Relaxed surfaces of HfCd (P4/nmm)

Miller indices refer to the conventional cell with roughly a = 3.0 Å, c = 9.2 Å. A slab's termination, or an adsorbate's site, needn't be the most stable one. Unless it was free, the lattice is the bulk crystal's, which may come from another functional.

A (001) slab (4 Cd and 4 Hf atoms), relaxed in r2SCAN:
8
Lattice="3.0555 0 0 0 3.0555 0 0 0 31.0233" pbc="T T F"
Cd 2.292 2.292 7.646
Hf 0.764 0.764 9.86
Hf 2.292 2.292 12.058
Cd 0.764 0.764 14.408
Cd 2.292 2.292 16.615
Hf 0.764 0.764 18.965
Hf 2.292 2.292 21.163
Cd 0.764 0.764 23.377
